Relaxed surfaces of K2NH2 (C2)

Miller indices refer to the conventional cell with roughly a = 7.2 Å, b = 4.7 Å, c = 7.7 Å, beta = 103.0°. A slab's termination, or an adsorbate's site, needn't be the most stable one. Unless it was free, the lattice is the bulk crystal's, which may come from another functional.

A (11-1) slab (8 H, 8 K and 4 N atoms), relaxed in r2SCAN+rVV10 with the first 8 atoms held:
20
Lattice="4.3516 0 0 0.2859 8.027 0 0 0 30.7153" pbc="T T F"
H 3.211 4.089 13.483
H 2.565 2.63 13.644
N 2.505 3.581 14.032
K 2.366 5.962 15.304
K 0.471 2.456 15.411
H 4.481 5.87 17.245
H 3.835 4.411 17.407
N 3.774 5.362 17.794
K 4.126 4.31 8.075
H 0.909 1.672 9.108
H 1.754 2.925 9.58
N 0.917 2.387 9.847
K 3.235 0.781 10.788
K 0.958 4.286 11.746
K 3.62 7.776 18.913
K 1.706 4.865 19.527
N 1.6 7.417 20.718
H 1.014 0.371 20.783
H 1.138 6.96 21.512
K 3.159 0.572 22.487
